Relaxed point defects in SrSbBiO6 (P312)

Each is one defect in a periodic cell, named by the atoms that it adds and removes. Nearby atoms may have rearranged, and its site needn't be the most stable one. Unless it was free, the lattice is the bulk crystal's, which may come from another functional.

Bi in place of one O atom (Bi9O47Sb8Sr8, charge +5), loosely relaxed in r2SCAN:
72
Lattice="0 0 -10.7522 -5.4343 -9.4124 0 -10.8685 0 0" pbc="T T T"
O -11.685 -7.507 -9.282
O -14.255 -9.381 -9.185
O -9.03 -6.333 -9.152
O -11.255 -4.696 -9.247
O -9.222 -2.69 -9.215
O -1.153 -1.887 -9.223
O -6.555 -1.814 -9.243
O -3.405 -0.119 -9.193
O -6.247 -7.572 -9.133
O -3.909 -6.361 -9.108
O -3.736 -2.973 -9.102
Bi -8.167 -7.894 -8.065
Bi -13.376 -7.836 -8.103
Sb -10.745 -6.199 -8.078
Sb -8.173 -1.508 -8.061
Sb -2.687 -1.581 -8.033
Bi -10.848 -3.089 -7.916
Bi -5.43 -2.937 -7.892
Sb -5.315 -6.543 -7.653
O -12.455 -6.314 -7.027
O -4.899 -4.772 -6.998
O -7.275 -2.97 -6.967
O -7.286 -0.091 -7.005
O -1.911 -0.073 -6.993
O -9.894 -7.58 -6.935
O -10.143 -4.748 -6.859
O -1.778 -2.903 -6.854
O -9.745 -1.647 -6.852
O -7.038 -6.554 -6.808
O -4.292 -1.638 -6.816
O -15.048 -7.705 -6.704
Sr -2.729 -4.712 -5.358
Sr -10.862 -9.307 -5.301
Sr -8.202 -4.735 -5.324
Sr -0.02 -0.036 -5.293
O -6.011 -4.66 -4.005
O -6.54 -7.543 -3.897
O -3.817 -6.597 -3.866
O -11.643 -4.834 -3.884
O -9.12 -2.927 -3.854
O -1.122 -1.687 -3.884
O -3.635 -2.864 -3.826
O -6.574 -1.63 -3.789
O -3.43 -0.007 -3.807
O -11.921 -7.685 -3.739
O -9.322 -6.356 -3.739
O -9.065 -0.124 -3.588
Sb -5.486 -6.215 -2.975
Bi -10.942 -3.153 -2.831
Sb -11.012 -6.299 -2.67
Bi -5.405 -3.035 -2.744
Sb -2.715 -1.479 -2.697
Bi -13.652 -7.927 -2.571
Bi -8.254 -7.787 -2.641
Sb -8.185 -1.646 -2.626
O -4.667 -4.823 -1.683
O -7.441 -9.377 -1.552
O -7.088 -6.193 -1.627
O -7.144 -3.008 -1.572
O -9.989 -7.548 -1.475
O -12.661 -6.462 -1.497
O -10.606 -4.771 -1.496
O -1.699 -2.714 -1.547
O -4.334 -1.687 -1.544
O -4.752 -7.451 -1.398
O -9.727 -2.063 -1.447
O -7.605 -0.153 -1.402
Sr -8.758 -4.382 -0.116
Bi -5.563 -6.005 -0.008
Sr -13.133 -4.457 -0.009
Sr -10.836 -0.403 -0.031
Sr -5.433 -0.025 -0.02

Bi in place of one O atom (Bi9O47Sb8Sr8, charge +2, atomic moments summing to 0.9 μB), loosely relaxed in r2SCAN:
72
Lattice="0 0 -10.7522 -5.4343 -9.4124 0 -10.8685 0 0" pbc="T T T"
Sr -10.904 -9.309 -10.738
Sr -13.18 -4.727 -10.709
Bi -6.022 -5.592 -10.48
O -11.667 -7.302 -9.365
O -11.181 -4.548 -9.258
O -3.415 -2.958 -9.303
O -3.326 -0.063 -9.293
O -4.291 -5.964 -9.189
O -6.462 -1.468 -9.181
O -8.846 -0.022 -9.182
O -6.331 -7.433 -9.1
O -9.034 -6.268 -9.146
O -8.99 -2.74 -9.051
O -11.787 -1.627 -9.118
Bi -5.421 -3.141 -8.262
Bi -13.445 -7.726 -8.156
Bi -8.225 -7.872 -8.059
Sb -10.759 -6.107 -8.063
Sb -2.653 -1.597 -8.146
Sb -8.01 -1.4 -7.97
Bi -10.725 -2.975 -7.881
Sb -5.393 -6.436 -7.518
O -12.464 -6.097 -7.066
O -4.281 -1.827 -7.05
O -9.994 -7.603 -6.987
O -2.048 -0.062 -6.961
O -12.756 -9.279 -6.937
O -10.043 -4.694 -6.858
O -1.668 -2.807 -6.856
O -7.175 -6.507 -6.776
O -7.066 -2.698 -6.845
O -9.636 -1.588 -6.774
O -15.226 -7.766 -6.72
O -4.935 -4.813 -6.662
Sr -5.418 -0.235 -5.455
Sr -2.77 -4.59 -5.437
Sr -8 -4.522 -5.398
Sr -0.089 -0.105 -5.344
O -11.652 -4.877 -3.959
O -11.837 -7.799 -3.894
O -6.45 -7.631 -3.883
O -3.767 -6.525 -3.879
O -1.193 -1.753 -3.852
O -9.232 -6.358 -3.818
O -6.057 -4.807 -3.752
O -9.167 -3.02 -3.791
O -6.61 -1.844 -3.752
O -3.465 -0.109 -3.816
O -3.722 -2.939 -3.74
O -8.998 -0.248 -3.722
Sb -10.969 -6.374 -2.824
Sb -5.388 -6.382 -2.809
Bi -11.011 -3.222 -2.818
Bi -13.608 -8.011 -2.73
Bi -8.216 -7.853 -2.733
Bi -5.456 -3.158 -2.596
Sb -8.227 -1.719 -2.603
Sb -2.782 -1.558 -2.633
O -4.536 -7.675 -1.568
O -9.952 -7.598 -1.596
O -12.572 -6.589 -1.632
O -10.599 -4.868 -1.587
O -1.809 -2.896 -1.551
O -2.036 -0.047 -1.572
O -6.995 -6.471 -1.541
O -7.238 -3.096 -1.466
O -4.415 -1.713 -1.482
O -7.561 -0.213 -1.493
O -4.728 -4.928 -1.417
O -9.822 -2.044 -1.441
Sr -9.005 -4.302 -0.026
Sr -10.78 -0.166 -0.024

Bi in place of one O atom (Bi9O47Sb8Sr8, charge +4, atomic moments summing to 0.8 μB), loosely relaxed in r2SCAN:
72
Lattice="0 0 -10.7522 -5.4343 -9.4124 0 -10.8685 0 0" pbc="T T T"
Bi -5.57 -6.028 -10.688
O -11.75 -7.396 -9.283
O -11.193 -4.64 -9.258
O -3.564 -3.005 -9.279
O -6.54 -1.602 -9.254
O -9.179 -2.626 -9.22
O -1.076 -1.753 -9.183
O -3.404 -0.099 -9.243
O -14.245 -9.318 -9.142
O -6.265 -7.555 -9.058
O -9.042 -6.333 -9.122
O -3.948 -6.331 -9.03
Bi -5.461 -3.134 -8.196
Sb -2.726 -1.621 -8.108
Bi -8.211 -7.918 -8.039
Bi -13.393 -7.785 -8.036
Sb -10.759 -6.152 -8.05
Sb -8.102 -1.458 -8.043
Bi -10.804 -3.02 -7.924
Sb -5.35 -6.543 -7.541
O -9.971 -7.603 -6.95
O -12.481 -6.219 -7.012
O -7.24 -2.908 -7.001
O -4.363 -1.823 -7.006
O -10.118 -4.706 -6.856
O -1.752 -2.891 -6.895
O -2.057 -0.123 -6.947
O -7.292 -0.015 -6.942
O -4.939 -4.829 -6.821
O -9.709 -1.597 -6.846
O -15.079 -7.753 -6.656
O -7.094 -6.632 -6.724
Sr -8.117 -4.641 -5.374
Sr -2.785 -4.597 -5.384
Sr -5.352 -0.094 -5.377
Sr -0.093 -0.08 -5.315
O -6.46 -7.562 -3.86
O -11.663 -4.865 -3.918
O -6.014 -4.662 -3.928
O -1.157 -1.729 -3.873
O -11.863 -7.764 -3.803
O -3.785 -6.548 -3.846
O -9.264 -6.35 -3.783
O -9.153 -2.947 -3.848
O -3.692 -2.82 -3.799
O -6.605 -1.666 -3.764
O -3.389 -0.011 -3.807
O -9.095 -0.152 -3.617
Sb -5.449 -6.21 -2.915
Sb -10.972 -6.339 -2.757
Bi -10.976 -3.194 -2.832
Bi -13.618 -7.958 -2.656
Bi -8.206 -7.784 -2.661
Bi -5.429 -3.033 -2.671
Sb -2.73 -1.482 -2.653
Sb -8.225 -1.669 -2.621
O -7.404 -9.388 -1.554
O -12.599 -6.536 -1.561
O -7.076 -6.214 -1.604
O -4.661 -4.803 -1.617
O -1.751 -2.79 -1.553
O -9.954 -7.555 -1.527
O -10.589 -4.821 -1.54
O -7.192 -3.014 -1.533
O -9.778 -2.078 -1.454
O -4.37 -1.63 -1.52
O -4.702 -7.433 -1.372
O -7.656 -0.162 -1.416
Sr -8.804 -4.39 -0.073
Sr -10.913 -9.34 -0.006
Sr -13.088 -4.59 -0.022
Sr -10.75 -0.359 -0.014

Bi in place of one Sr atom (Bi9O48Sb8Sr7, charge +3), loosely relaxed in r2SCAN:
72
Lattice="0 0 -10.7522 -5.4343 -9.4124 0 -10.8685 0 0" pbc="T T T"
Sr -10.893 -9.401 -10.746
Sr -8.185 -4.711 -10.748
Sr -2.728 -4.712 -10.747
Bi -0.024 0 -10.745
O -6.328 -7.776 -9.322
O -3.817 -6.45 -9.304
O -6.118 -4.807 -9.28
O -9.145 -2.895 -9.303
O -3.679 -2.881 -9.269
O -6.571 -1.725 -9.27
O -1.01 -1.577 -9.319
O -9.033 -0.063 -9.32
O -3.412 -0.067 -9.299
O -11.851 -7.603 -9.236
O -9.259 -6.446 -9.234
O -11.56 -4.782 -9.232
Sb -5.417 -6.279 -8.159
Bi -8.207 -7.869 -8.119
Bi -13.611 -7.807 -8.121
Sb -10.89 -6.278 -8.072
Bi -10.855 -3.156 -8.123
Bi -5.462 -3.139 -8.124
Sb -8.196 -1.6 -8.147
Sb -2.762 -1.536 -8.145
O -7.068 -6.459 -7.081
O -1.778 -2.881 -7.076
O -7.531 -0.082 -7.07
O -9.951 -7.643 -6.959
O -4.507 -7.617 -6.995
O -12.539 -6.415 -6.957
O -10.184 -4.781 -6.959
O -4.761 -4.794 -6.997
O -7.243 -2.92 -6.994
O -9.814 -1.724 -6.989
O -4.38 -1.709 -6.991
O -2.055 -0.077 -6.989
Sr -8.156 -4.694 -5.368
Sr -2.758 -4.698 -5.369
Sr -5.46 -0.021 -5.369
Sr -0.019 0.001 -5.369
O -11.833 -7.628 -3.784
O -6.405 -7.616 -3.754
O -9.24 -6.403 -3.778
O -11.596 -4.773 -3.782
O -6.153 -4.787 -3.751
O -8.852 -0.073 -3.75
O -3.838 -6.455 -3.668
O -9.137 -2.87 -3.668
O -3.673 -2.911 -3.749
O -6.536 -1.703 -3.747
O -1.099 -1.717 -3.747
O -3.387 -0.079 -3.662
Sb -10.892 -6.269 -2.665
Bi -13.574 -7.866 -2.617
Bi -8.169 -7.802 -2.621
Sb -5.494 -6.274 -2.598
Bi -10.923 -3.149 -2.618
Bi -5.454 -3.135 -2.618
Sb -2.716 -1.598 -2.588
Sb -8.152 -1.535 -2.588
O -9.93 -7.6 -1.508
O -12.523 -6.439 -1.506
O -10.225 -4.775 -1.499
O -4.787 -4.807 -1.474
O -7.231 -2.881 -1.467
O -4.341 -1.728 -1.465
O -4.582 -7.766 -1.423
O -7.09 -6.448 -1.442
O -1.77 -2.898 -1.439
O -9.905 -1.572 -1.422
O -7.503 -0.064 -1.437
O -1.881 -0.065 -1.416

Bi in place of one Sr atom (Bi9O48Sb8Sr7, charge +2, atomic moments summing to 0.9 μB), loosely relaxed in r2SCAN:
72
Lattice="0 0 -10.7522 -5.4343 -9.4124 0 -10.8685 0 0" pbc="T T T"
Sr -10.89 -9.403 -10.747
Sr -8.182 -4.71 -10.747
Sr -2.73 -4.711 -10.747
Bi -0.024 -0.001 -10.744
O -6.352 -7.722 -9.275
O -3.812 -6.44 -9.264
O -6.125 -4.8 -9.254
O -9.137 -2.905 -9.265
O -1.045 -1.627 -9.276
O -8.974 -0.071 -9.275
O -3.417 -0.066 -9.263
O -11.844 -7.608 -9.22
O -9.259 -6.431 -9.216
O -11.571 -4.784 -9.216
O -3.681 -2.891 -9.248
O -6.558 -1.722 -9.248
Bi -8.192 -7.855 -8.099
Bi -13.608 -7.823 -8.1
Sb -10.893 -6.276 -8.06
Sb -5.428 -6.279 -8.125
Bi -10.87 -3.151 -8.101
Bi -5.458 -3.139 -8.103
Sb -8.187 -1.589 -8.121
Sb -2.755 -1.545 -8.121
O -4.509 -7.621 -6.97
O -7.074 -6.44 -7.024
O -4.758 -4.79 -6.974
O -7.238 -2.92 -6.975
O -1.786 -2.889 -7.024
O -9.813 -1.72 -6.97
O -4.379 -1.708 -6.972
O -7.506 -0.084 -7.02
O -2.051 -0.077 -6.969
O -9.945 -7.632 -6.943
O -12.538 -6.419 -6.94
O -10.192 -4.78 -6.939
Sr -8.161 -4.698 -5.37
Sr -2.751 -4.7 -5.37
Sr -5.456 -0.013 -5.37
Sr -0.021 0 -5.37
O -11.837 -7.626 -3.8
O -6.404 -7.617 -3.772
O -9.243 -6.415 -3.797
O -11.59 -4.776 -3.798
O -6.155 -4.785 -3.771
O -3.677 -2.914 -3.77
O -6.536 -1.703 -3.768
O -1.101 -1.715 -3.77
O -8.863 -0.073 -3.77
O -3.835 -6.44 -3.72
O -9.127 -2.886 -3.722
O -3.406 -0.083 -3.717
Sb -10.89 -6.273 -2.678
Bi -13.587 -7.854 -2.638
Bi -8.173 -7.821 -2.64
Sb -5.483 -6.273 -2.622
Bi -10.909 -3.146 -2.641
Bi -5.457 -3.135 -2.639
Sb -2.724 -1.59 -2.616
Sb -8.163 -1.545 -2.619
O -4.557 -7.709 -1.465
O -9.939 -7.609 -1.523
O -12.522 -6.431 -1.523
O -7.096 -6.438 -1.478
O -10.214 -4.782 -1.519
O -4.781 -4.798 -1.495
O -7.233 -2.89 -1.493
O -1.776 -2.908 -1.477
O -4.353 -1.726 -1.489
O -9.871 -1.623 -1.467
O -7.496 -0.066 -1.476
O -1.94 -0.07 -1.462

Sb in place of one O atom (Bi8O47Sb9Sr8, charge +3), loosely relaxed in r2SCAN:
72
Lattice="0 0 -10.7522 -5.4343 -9.4124 0 -10.8685 0 0" pbc="T T T"
Sr -10.904 -9.352 -10.74
Sb -5.544 -6.104 -10.681
O -3.497 -2.981 -9.389
O -11.764 -7.395 -9.305
O -11.187 -4.643 -9.27
O -3.361 -0.095 -9.308
O -9.127 -2.665 -9.193
O -1.018 -1.715 -9.167
O -6.539 -1.513 -9.235
O -14.272 -9.343 -9.133
O -6.268 -7.513 -9.133
O -9.067 -6.353 -9.14
O -3.976 -6.334 -9.132
Bi -5.499 -3.238 -8.386
Sb -2.741 -1.668 -8.176
Bi -8.222 -7.938 -8.067
Bi -13.416 -7.795 -8.066
Sb -10.77 -6.16 -8.059
Sb -8.063 -1.463 -8.01
Bi -10.783 -3.021 -7.932
Sb -5.36 -6.498 -7.583
O -12.512 -6.208 -7.051
O -4.384 -1.908 -7.12
O -9.993 -7.634 -6.978
O -7.194 -2.855 -6.97
O -2.105 -0.153 -6.966
O -12.76 -9.381 -6.906
O -10.111 -4.725 -6.861
O -1.742 -2.907 -6.927
O -7.11 -6.642 -6.771
O -4.894 -4.876 -6.763
O -9.708 -1.6 -6.839
O -15.132 -7.779 -6.739
Sr -5.321 -0.215 -5.465
Sr -8.057 -4.591 -5.434
Sr -2.797 -4.581 -5.426
Sr -0.105 -0.078 -5.359
O -11.646 -4.869 -3.939
O -6.043 -4.682 -3.867
O -9.132 -2.946 -3.86
O -1.146 -1.742 -3.888
O -11.827 -7.774 -3.84
O -6.425 -7.584 -3.829
O -3.783 -6.541 -3.814
O -9.217 -6.352 -3.795
O -3.698 -2.846 -3.792
O -6.584 -1.681 -3.753
O -3.384 -0.032 -3.818
O -9.087 -0.146 -3.627
Sb -5.442 -6.223 -2.868
Sb -10.938 -6.34 -2.79
Bi -10.954 -3.205 -2.844
Bi -13.57 -7.959 -2.685
Bi -8.194 -7.809 -2.665
Sb -2.72 -1.505 -2.665
Bi -5.426 -3.052 -2.636
Sb -8.216 -1.666 -2.629
O -9.95 -7.575 -1.551
O -12.569 -6.521 -1.597
O -10.515 -4.83 -1.574
O -4.688 -4.833 -1.552
O -1.738 -2.821 -1.575
O -1.953 -0.005 -1.569
O -7.037 -6.285 -1.528
O -7.197 -3.001 -1.519
O -9.776 -2.059 -1.472
O -4.352 -1.64 -1.518
O -7.631 -0.155 -1.434
O -4.683 -7.411 -1.286
Sr -13.11 -4.596 -0.004
Sr -8.743 -4.428 -0.047
Sr -10.735 -0.355 -0.007

Sb in place of one O atom (Bi8O47Sb9Sr8, charge +5), loosely relaxed in r2SCAN:
72
Lattice="0 0 -10.7522 -5.4343 -9.4124 0 -10.8685 0 0" pbc="T T T"
Sr -13.178 -4.448 -10.747
O -11.694 -7.528 -9.285
O -6.566 -1.814 -9.254
O -6.264 -7.542 -9.243
O -3.937 -6.377 -9.228
O -9.08 -6.337 -9.172
O -11.311 -4.705 -9.224
O -9.212 -2.741 -9.188
O -1.146 -1.884 -9.213
O -3.399 -0.121 -9.216
O -8.829 -0.008 -9.205
O -3.715 -2.956 -9.12
Bi -13.402 -7.855 -8.137
Bi -8.184 -7.882 -8.106
Sb -10.777 -6.211 -8.073
Sb -8.176 -1.527 -8.054
Sb -2.686 -1.57 -8.031
Bi -10.857 -3.102 -7.909
Bi -5.422 -2.95 -7.935
Sb -5.332 -6.504 -7.755
O -12.491 -6.339 -7.035
O -4.863 -4.774 -7.034
O -7.249 -2.967 -6.964
O -7.313 -0.088 -7.009
O -1.908 -0.043 -7.016
O -9.897 -7.587 -6.945
O -7.045 -6.519 -6.893
O -15.104 -7.693 -6.788
O -10.169 -4.767 -6.845
O -1.783 -2.884 -6.84
O -9.75 -1.658 -6.847
O -4.306 -1.635 -6.843
Sr -13.587 -4.72 -5.36
Sr -10.868 -9.315 -5.316
Sr -8.196 -4.73 -5.338
Sr -0.015 -0.021 -5.307
O -11.618 -4.823 -3.884
O -6.033 -4.67 -3.946
O -9.106 -2.908 -3.859
O -1.118 -1.685 -3.883
O -6.531 -7.551 -3.849
O -3.819 -6.579 -3.82
O -3.637 -2.902 -3.793
O -6.555 -1.625 -3.777
O -3.439 -0.02 -3.79
O -11.901 -7.663 -3.74
O -9.281 -6.349 -3.717
O -9.044 -0.091 -3.591
Sb -5.488 -6.22 -2.926
Bi -10.922 -3.143 -2.824
Sb -10.985 -6.281 -2.667
Bi -5.412 -3.036 -2.709
Sb -2.71 -1.497 -2.693
Bi -13.618 -7.909 -2.559
Bi -8.257 -7.807 -2.617
Sb -8.178 -1.625 -2.631
O -4.714 -4.851 -1.587
O -7.153 -2.982 -1.559
O -7.444 -9.396 -1.539
O -9.994 -7.554 -1.469
O -12.638 -6.431 -1.497
O -7.045 -6.234 -1.521
O -10.542 -4.76 -1.503
O -1.686 -2.725 -1.544
O -9.725 -2.02 -1.459
O -4.318 -1.702 -1.52
O -7.584 -0.137 -1.404
O -4.748 -7.415 -1.304
Sr -8.687 -4.405 -0.097
Sb -5.555 -6.044 -0.023
Sr -10.853 -0.395 -0.023
Sr -5.433 -0.032 -0.012

Sb in place of one O atom (Bi8O47Sb9Sr8, charge +7), loosely relaxed in r2SCAN:
72
Lattice="0 0 -10.7522 -5.4343 -9.4124 0 -10.8685 0 0" pbc="T T T"
O -6.354 -7.219 -9.408
O -4.185 -5.973 -9.444
O -11.74 -7.536 -9.261
O -14.294 -9.389 -9.188
O -9.156 -6.306 -9.163
O -11.398 -4.688 -9.205
O -9.299 -2.706 -9.237
O -1.205 -1.899 -9.209
O -6.598 -1.779 -9.234
O -3.432 -0.079 -9.206
O -3.762 -2.881 -9.076
Bi -8.291 -7.841 -8.085
Sb -10.847 -6.175 -8.069
Sb -8.223 -1.569 -8.071
Bi -13.356 -7.951 -8.037
Sb -2.699 -1.516 -8.015
Bi -10.914 -3.095 -7.896
Bi -5.435 -2.844 -7.869
Sb -5.384 -6.34 -7.805
O -7.308 -9.365 -7.071
O -15.192 -7.649 -6.974
O -7.087 -6.465 -6.963
O -12.587 -6.317 -7.046
O -4.86 -4.696 -6.999
O -7.298 -3.023 -7.001
O -9.976 -7.547 -6.916
O -9.776 -1.669 -6.858
O -7.344 -0.171 -6.945
O -10.248 -4.755 -6.819
O -1.798 -2.794 -6.79
O -4.294 -1.551 -6.785
Sr -10.856 -9.302 -5.271
Sr -8.231 -4.751 -5.337
Sr -13.543 -4.678 -5.341
Sr -10.877 -0.026 -5.326
O -6.593 -7.548 -3.861
O -14.673 -6.619 -3.865
O -11.577 -4.824 -3.869
O -5.99 -4.66 -3.901
O -9.074 -2.911 -3.918
O -1.095 -1.683 -3.869
O -11.831 -7.625 -3.757
O -6.46 -1.674 -3.796
O -3.535 -3.003 -3.654
O -8.944 -0.13 -3.694
O -3.458 -0.071 -3.727
O -9.234 -6.298 -3.602
Sb -5.472 -6.263 -3.005
Bi -10.867 -3.148 -2.842
Bi -5.355 -3.03 -2.667
Sb -8.11 -1.661 -2.698
Bi -13.548 -7.966 -2.625
Bi -8.296 -7.84 -2.579
Sb -10.988 -6.261 -2.605
Sb -2.647 -1.505 -2.631
O -7.102 -3.029 -1.578
O -7.427 -9.367 -1.493
O -12.685 -6.453 -1.506
O -10.576 -4.739 -1.452
O -1.523 -2.606 -1.458
O -9.601 -2.101 -1.493
O -7.511 -0.187 -1.472
O -4.686 -7.747 -1.44
O -10.007 -7.551 -1.413
O -6.929 -6.304 -1.409
O -4.687 -5.061 -1.436
O -4.236 -1.776 -1.424
Sb -5.362 -6.456 -0.186
Sr -8.666 -4.403 -0.105
Sr -10.833 -0.646 -0.08
Sr -13.214 -4.347 -0.018
Sr -5.452 -0.051 -0.008

Sb in place of one O atom (Bi8O47Sb9Sr8, charge +4, atomic moments summing to 0.9 μB), loosely relaxed in r2SCAN:
72
Lattice="0 0 -10.7522 -5.4343 -9.4124 0 -10.8685 0 0" pbc="T T T"
Sr -10.89 -9.381 -10.748
Sb -5.555 -6.063 -10.707
O -11.735 -7.454 -9.284
O -3.578 -2.964 -9.287
O -6.576 -1.614 -9.258
O -3.376 -0.093 -9.27
O -14.279 -9.369 -9.159
O -6.271 -7.513 -9.182
O -3.969 -6.35 -9.17
O -11.255 -4.667 -9.236
O -9.187 -2.687 -9.188
O -1.089 -1.79 -9.183
O -9.08 -6.334 -9.141
Bi -5.462 -3.124 -8.208
Bi -8.21 -7.904 -8.078
Bi -13.414 -7.823 -8.09
Sb -10.784 -6.177 -8.053
Sb -2.733 -1.609 -8.1
Sb -8.127 -1.488 -8.029
Bi -10.831 -3.051 -7.912
Sb -5.349 -6.505 -7.646
O -9.955 -7.607 -6.955
O -12.515 -6.265 -7.035
O -7.234 -2.909 -6.979
O -4.38 -1.78 -7.021
O -2.025 -0.093 -6.976
O -4.862 -4.84 -6.871
O -1.777 -2.883 -6.878
O -7.335 -0.023 -6.944
O -15.127 -7.754 -6.755
O -7.084 -6.581 -6.815
O -10.158 -4.736 -6.838
O -9.734 -1.624 -6.834
Sr -8.131 -4.647 -5.381
Sr -2.76 -4.635 -5.383
Sr -5.373 -0.074 -5.391
Sr -0.071 -0.054 -5.323
O -11.627 -4.842 -3.911
O -6.043 -4.677 -3.886
O -9.127 -2.918 -3.854
O -1.143 -1.716 -3.876
O -11.851 -7.723 -3.791
O -6.467 -7.57 -3.813
O -3.8 -6.548 -3.801
O -9.235 -6.342 -3.752
O -3.673 -2.871 -3.777
O -6.576 -1.654 -3.758
O -3.409 -0.02 -3.794
O -9.068 -0.113 -3.608
Sb -5.462 -6.217 -2.871
Bi -10.943 -3.17 -2.825
Sb -10.953 -6.308 -2.733
Bi -5.426 -3.04 -2.658
Sb -2.722 -1.497 -2.665
Bi -13.586 -7.932 -2.628
Bi -8.221 -7.804 -2.63
Sb -8.203 -1.641 -2.624
O -12.596 -6.477 -1.554
O -7.418 -9.404 -1.543
O -9.968 -7.555 -1.505
O -7.042 -6.257 -1.5
O -10.531 -4.793 -1.536
O -4.703 -4.831 -1.549
O -7.186 -2.988 -1.53
O -1.716 -2.769 -1.548
O -9.758 -2.03 -1.461
O -4.345 -1.66 -1.51
O -7.609 -0.14 -1.417
O -4.713 -7.397 -1.27
Sr -8.725 -4.41 -0.06
Sr -13.135 -4.537 -0.006
Sr -10.799 -0.369 -0.004

Sb in place of one O atom (Bi8O47Sb9Sr8, charge +6, atomic moments summing to 0.7 μB), loosely relaxed in r2SCAN:
72
Lattice="0 0 -10.7522 -5.4343 -9.4124 0 -10.8685 0 0" pbc="T T T"
O -11.72 -7.517 -9.295
O -6.295 -7.401 -9.31
O -4.016 -6.251 -9.309
O -14.298 -9.4 -9.209
O -9.109 -6.332 -9.167
O -11.318 -4.694 -9.224
O -9.236 -2.725 -9.206
O -1.166 -1.908 -9.216
O -6.577 -1.787 -9.249
O -3.401 -0.109 -9.216
O -3.732 -2.932 -9.103
Bi -13.402 -7.875 -8.129
Bi -8.24 -7.869 -8.09
Sb -10.806 -6.198 -8.076
Sb -8.195 -1.528 -8.066
Sb -2.682 -1.555 -8.028
Bi -10.867 -3.101 -7.9
Bi -5.422 -2.888 -7.909
Sb -5.359 -6.433 -7.751
O -12.544 -6.313 -7.066
O -1.873 -0.006 -7.053
O -4.87 -4.732 -7.018
O -7.259 -2.959 -6.969
O -7.33 -0.093 -7.008
O -15.136 -7.67 -6.851
O -9.949 -7.585 -6.94
O -7.074 -6.498 -6.913
O -10.2 -4.77 -6.83
O -1.78 -2.848 -6.818
O -9.754 -1.659 -6.849
O -4.289 -1.59 -6.82
Sr -13.57 -4.703 -5.351
Sr -10.885 -9.318 -5.298
Sr -8.204 -4.723 -5.332
Sr -10.874 -0.028 -5.312
O -6.554 -7.556 -3.856
O -11.602 -4.823 -3.881
O -6.015 -4.678 -3.907
O -9.099 -2.904 -3.884
O -1.118 -1.687 -3.885
O -3.808 -6.592 -3.825
O -6.52 -1.658 -3.778
O -3.458 -0.04 -3.772
O -11.869 -7.649 -3.744
O -9.261 -6.32 -3.67
O -3.608 -2.948 -3.739
O -9.002 -0.106 -3.627
Sb -5.479 -6.254 -2.947
Bi -10.905 -3.144 -2.835
Bi -5.394 -3.044 -2.678
Sb -8.154 -1.642 -2.653
Sb -2.695 -1.501 -2.677
Bi -13.584 -7.937 -2.58
Bi -8.276 -7.822 -2.61
Sb -10.986 -6.268 -2.642
O -7.141 -3.008 -1.563
O -7.447 -9.388 -1.529
O -12.657 -6.439 -1.5
O -6.993 -6.278 -1.467
O -4.695 -4.935 -1.498
O -10.564 -4.746 -1.481
O -1.626 -2.671 -1.515
O -9.682 -2.051 -1.474
O -4.291 -1.731 -1.483
O -4.716 -7.555 -1.355
O -9.997 -7.546 -1.448
O -7.55 -0.162 -1.427
Sb -5.458 -6.236 -0.074
Sr -8.682 -4.412 -0.098
Sr -10.863 -0.513 -0.058
Sr -13.17 -4.404 -0.003
Sr -5.432 -0.034 -0.014

Sb in place of one Sr atom (Bi8O48Sb9Sr7, charge +3), loosely relaxed in r2SCAN:
72
Lattice="0 0 -10.7522 -5.4343 -9.4124 0 -10.8685 0 0" pbc="T T T"
Sb -5.456 -9.408 -10.745
Sr -8.158 -4.699 -10.747
Sr -2.756 -4.697 -10.746
Sr -5.457 -0.018 -10.748
O -6.262 -7.887 -9.452
O -0.945 -1.464 -9.446
O -9.166 -0.064 -9.448
O -11.838 -7.61 -9.276
O -9.265 -6.429 -9.273
O -3.798 -6.426 -9.337
O -11.574 -4.792 -9.273
O -6.094 -4.806 -9.302
O -9.133 -2.93 -9.338
O -3.69 -2.861 -9.299
O -6.58 -1.749 -9.301
O -3.434 -0.06 -9.341
Bi -8.193 -7.866 -8.2
Bi -13.618 -7.825 -8.202
Sb -5.395 -6.285 -8.201
Bi -10.867 -3.146 -8.2
Sb -8.211 -1.621 -8.2
Sb -2.762 -1.512 -8.201
Sb -10.893 -6.278 -8.089
Bi -5.457 -3.138 -8.113
O -7.053 -6.471 -7.161
O -1.775 -2.858 -7.157
O -7.543 -0.092 -7.158
O -9.92 -7.632 -6.992
O -4.505 -7.638 -7.049
O -12.551 -6.448 -6.991
O -10.209 -4.759 -6.99
O -4.742 -4.808 -7.016
O -7.261 -2.929 -7.018
O -9.828 -1.719 -7.047
O -4.371 -1.682 -7.018
O -2.042 -0.064 -7.044
Sr -10.888 -9.392 -5.366
Sr -13.588 -4.715 -5.372
Sr -8.194 -4.714 -5.366
Sr -0.019 0.001 -5.37
O -11.861 -7.627 -3.75
O -6.407 -7.633 -3.693
O -9.228 -6.44 -3.745
O -11.568 -4.754 -3.75
O -6.175 -4.804 -3.724
O -3.659 -2.92 -3.727
O -6.545 -1.676 -3.719
O -1.088 -1.716 -3.699
O -8.871 -0.057 -3.695
O -3.855 -6.46 -3.586
O -9.141 -2.848 -3.586
O -3.371 -0.088 -3.581
Sb -10.889 -6.276 -2.65
Bi -5.462 -3.136 -2.626
Bi -13.589 -7.858 -2.542
Bi -8.161 -7.821 -2.536
Sb -5.513 -6.28 -2.542
Bi -10.915 -3.137 -2.541
Sb -2.701 -1.62 -2.545
Sb -8.156 -1.506 -2.536
O -9.941 -7.606 -1.464
O -12.518 -6.422 -1.468
O -10.214 -4.786 -1.466
O -7.109 -6.424 -1.403
O -4.814 -4.801 -1.441
O -7.226 -2.856 -1.439
O -1.781 -2.927 -1.403
O -4.33 -1.75 -1.44
O -7.479 -0.053 -1.4
O -4.645 -7.874 -1.296
O -9.968 -1.462 -1.297
O -1.74 -0.062 -1.289
